Relaxed surfaces of Ru4KSb12 (Im-3)

Miller indices refer to the conventional cell with roughly a = 9.3 Å. A slab's termination, or an adsorbate's site, needn't be the most stable one. Unless it was free, the lattice is the bulk crystal's, which may come from another functional.

A (100) slab (2 K, 8 Ru and 24 Sb atoms), relaxed in RPBE with the first 17 atoms held:
34
Lattice="9.4939 0 0 0 9.4939 0 0 0 23.5638" pbc="T T F"
Sb 0 1.467 6.74
Sb 1.507 4.747 6.661
Sb 7.987 4.747 6.661
Sb 0 8.027 6.74
Ru 2.316 2.414 7.476
Ru 7.178 2.414 7.476
Ru 2.316 7.08 7.476
Ru 7.178 7.08 7.476
Sb 3.252 0 8.191
Sb 6.242 0 8.191
Sb 4.747 3.255 8.255
Sb 4.747 6.238 8.255
K 0 0 9.787
Sb 1.513 3.257 9.787
Sb 7.981 3.257 9.787
Sb 1.513 6.237 9.787
Sb 7.981 6.237 9.787
Sb 3.252 0 11.325
Sb 6.241 0 11.325
Sb 4.747 3.259 11.281
Sb 4.747 6.235 11.281
Ru 2.335 2.405 12.233
Ru 7.159 2.405 12.233
Ru 2.335 7.089 12.233
Ru 7.159 7.089 12.233
Sb 0 1.444 12.83
Sb 0 8.05 12.83
Sb 1.488 4.747 12.88
Sb 8.006 4.747 12.88
Sb 3.279 1.451 14.527
Sb 6.214 1.451 14.527
Sb 3.279 8.043 14.527
Sb 6.214 8.043 14.527
K 4.747 4.747 14.797

A (100) slab (2 K, 8 Ru and 24 Sb atoms), relaxed in RPBE with the first 17 atoms held:
34
Lattice="9.4939 0 0 0 9.4939 0 0 0 23.5638" pbc="T T F"
K 4.747 4.747 6.286
Sb 3.278 1.447 6.575
Sb 6.216 1.447 6.575
Sb 3.278 8.047 6.575
Sb 6.216 8.047 6.575
Sb 1.5 4.747 8.248
Sb 7.994 4.747 8.248
Sb 0 1.436 8.27
Sb 0 8.058 8.27
Ru 2.373 2.373 8.903
Ru 7.12 2.373 8.903
Ru 2.373 7.12 8.903
Ru 7.12 7.12 8.903
Sb 3.257 0 9.764
Sb 6.237 0 9.764
Sb 4.747 3.234 9.787
Sb 4.747 6.26 9.787
K 0 0 11.335
Sb 1.504 3.236 11.328
Sb 7.99 3.236 11.328
Sb 1.504 6.258 11.328
Sb 7.99 6.258 11.328
Sb 4.747 3.257 12.823
Sb 4.747 6.237 12.823
Sb 3.256 0 12.889
Sb 6.238 0 12.889
Ru 2.321 2.408 13.627
Ru 7.173 2.408 13.627
Ru 2.321 7.086 13.627
Ru 7.173 7.086 13.627
Sb 0 1.468 14.375
Sb 1.511 4.747 14.433
Sb 7.983 4.747 14.433
Sb 0 8.026 14.375

A (100) slab with OH added as an adsorbate (1 H, 2 K, 1 O, 8 Ru and 24 Sb atoms), relaxed in RPBE with the first 17 atoms held:
36
Lattice="9.4939 0 0 0 9.4939 0 0 0 23.5638" pbc="T T F"
Sb 0 1.467 6.74
Sb 1.507 4.747 6.661
Sb 7.987 4.747 6.661
Sb 0 8.027 6.74
Ru 2.316 2.414 7.476
Ru 7.178 2.414 7.476
Ru 2.316 7.08 7.476
Ru 7.178 7.08 7.476
Sb 3.252 0 8.191
Sb 6.242 0 8.191
Sb 4.747 3.255 8.255
Sb 4.747 6.238 8.255
K 0 0 9.787
Sb 1.513 3.257 9.787
Sb 7.981 3.257 9.787
Sb 1.513 6.237 9.787
Sb 7.981 6.237 9.787
Sb 3.249 9.456 11.232
Sb 6.24 0.033 11.26
Sb 4.742 3.275 11.271
Sb 4.738 6.237 11.286
Ru 2.359 2.372 12.196
Ru 7.149 2.42 12.245
Ru 2.326 7.108 12.209
Ru 7.127 7.115 12.246
Sb 0.014 1.457 12.828
Sb 9.481 8.061 12.822
Sb 7.991 4.765 12.898
Sb 1.569 4.737 13.065
Sb 3.526 1.276 14.238
Sb 6.018 8.184 14.368
Sb 3.069 7.946 14.62
Sb 6.433 1.561 14.658
K 4.661 4.723 15.032
O 1.904 4.596 15.15
H 1.566 5.415 15.555

A (100) slab with OH added as an adsorbate (1 H, 2 K, 1 O, 8 Ru and 24 Sb atoms), relaxed in RPBE with the first 17 atoms held:
36
Lattice="9.4939 0 0 0 9.4939 0 0 0 23.5638" pbc="T T F"
Sb 0 1.467 6.74
Sb 1.507 4.747 6.661
Sb 7.987 4.747 6.661
Sb 0 8.027 6.74
Ru 2.316 2.414 7.476
Ru 7.178 2.414 7.476
Ru 2.316 7.08 7.476
Ru 7.178 7.08 7.476
Sb 3.252 0 8.191
Sb 6.242 0 8.191
Sb 4.747 3.255 8.255
Sb 4.747 6.238 8.255
K 0 0 9.787
Sb 1.513 3.257 9.787
Sb 7.981 3.257 9.787
Sb 1.513 6.237 9.787
Sb 7.981 6.237 9.787
Sb 6.24 9.474 11.248
Sb 3.242 0.046 11.257
Sb 4.741 3.28 11.269
Sb 4.75 6.247 11.272
Ru 2.355 2.419 12.249
Ru 7.123 2.397 12.207
Ru 2.35 7.129 12.237
Ru 7.178 7.11 12.239
Sb 0.015 8.047 12.793
Sb 8.022 4.736 12.876
Sb 1.476 4.761 12.882
Sb 9.471 1.521 13.032
Sb 6.064 1.279 14.284
Sb 3.486 8.177 14.353
Sb 3.163 1.551 14.611
K 4.779 4.732 14.712
Sb 6.41 7.932 14.66
O 9.178 1.584 15.077
H 0.521 1.416 15.552

A (100) slab (2 K, 8 Ru and 24 Sb atoms), relaxed in RPBE with the first 17 atoms held:
34
Lattice="9.4939 0 0 0 9.4939 0 0 0 23.5638" pbc="T T F"
Sb 0 1.467 6.74
Sb 1.507 4.747 6.661
Sb 7.987 4.747 6.661
Sb 0 8.027 6.74
Ru 2.316 2.414 7.476
Ru 7.178 2.414 7.476
Ru 2.316 7.08 7.476
Ru 7.178 7.08 7.476
Sb 3.252 0 8.191
Sb 6.242 0 8.191
Sb 4.747 3.255 8.255
Sb 4.747 6.238 8.255
K 0 0 9.787
Sb 1.513 3.257 9.787
Sb 7.981 3.257 9.787
Sb 1.513 6.237 9.787
Sb 7.981 6.237 9.787
Sb 6.245 0.033 11.261
Sb 4.748 3.264 11.273
Sb 4.748 6.236 11.275
Sb 3.252 9.463 11.261
Ru 2.369 2.382 12.249
Ru 7.15 2.406 12.23
Ru 2.343 7.09 12.233
Ru 7.127 7.116 12.251
Sb 0.009 1.429 12.851
Sb 1.479 4.739 12.889
Sb 8.013 4.758 12.888
Sb 9.486 8.068 12.853
Sb 3.514 1.288 14.323
Sb 5.994 8.202 14.337
Sb 6.454 1.558 14.655
K 4.746 4.744 14.699
Sb 3.048 7.939 14.655

A (100) slab with O2H added as an adsorbate (1 H, 2 K, 2 O, 8 Ru and 24 Sb atoms), relaxed in RPBE with the first 17 atoms held:
37
Lattice="9.4939 0 0 0 9.4939 0 0 0 23.5638" pbc="T T F"
Sb 0 1.467 6.74
Sb 1.507 4.747 6.661
Sb 7.987 4.747 6.661
Sb 0 8.027 6.74
Ru 2.316 2.414 7.476
Ru 7.178 2.414 7.476
Ru 2.316 7.08 7.476
Ru 7.178 7.08 7.476
Sb 3.252 0 8.191
Sb 6.242 0 8.191
Sb 4.747 3.255 8.255
Sb 4.747 6.238 8.255
K 0 0 9.787
Sb 1.513 3.257 9.787
Sb 7.981 3.257 9.787
Sb 1.513 6.237 9.787
Sb 7.981 6.237 9.787
Sb 3.247 0.036 11.237
Sb 4.734 3.256 11.291
Sb 4.741 6.214 11.277
Sb 6.239 9.463 11.263
Ru 2.318 2.385 12.209
Ru 7.13 2.378 12.24
Ru 2.355 7.116 12.202
Ru 7.147 7.074 12.246
Sb 9.479 1.434 12.82
Sb 0.01 8.033 12.827
Sb 7.976 4.727 12.9
Sb 1.539 4.754 13.039
Sb 3.513 8.201 14.249
Sb 6.049 1.335 14.393
Sb 3.103 1.545 14.599
Sb 6.417 7.944 14.653
O 1.879 5.013 15.149
K 4.654 4.769 15.166
H 1.56 3.298 15.996
O 1.047 4.141 16.006

A (100) slab with O2H added as an adsorbate (1 H, 2 K, 2 O, 8 Ru and 24 Sb atoms), relaxed in RPBE with the first 17 atoms held:
37
Lattice="9.4939 0 0 0 9.4939 0 0 0 23.5638" pbc="T T F"
Sb 0 1.467 6.74
Sb 1.507 4.747 6.661
Sb 7.987 4.747 6.661
Sb 0 8.027 6.74
Ru 2.316 2.414 7.476
Ru 7.178 2.414 7.476
Ru 2.316 7.08 7.476
Ru 7.178 7.08 7.476
Sb 3.252 0 8.191
Sb 6.242 0 8.191
Sb 4.747 3.255 8.255
Sb 4.747 6.238 8.255
K 0 0 9.787
Sb 1.513 3.257 9.787
Sb 7.981 3.257 9.787
Sb 1.513 6.237 9.787
Sb 7.981 6.237 9.787
Sb 3.25 0.047 11.228
Sb 4.74 3.262 11.289
Sb 4.75 6.22 11.271
Sb 6.242 9.462 11.255
Ru 2.33 2.394 12.227
Ru 7.128 2.381 12.247
Ru 2.368 7.128 12.192
Ru 7.154 7.078 12.242
Sb 9.482 1.437 12.835
Sb 0.019 8.051 12.83
Sb 7.995 4.731 12.903
Sb 1.58 4.768 13.03
Sb 3.547 8.221 14.222
Sb 5.978 1.284 14.341
Sb 3.033 1.548 14.652
Sb 6.449 7.921 14.665
K 4.722 4.743 15.126
O 2.015 4.572 15.156
O 2.119 5.817 15.974
H 1.239 5.835 16.397
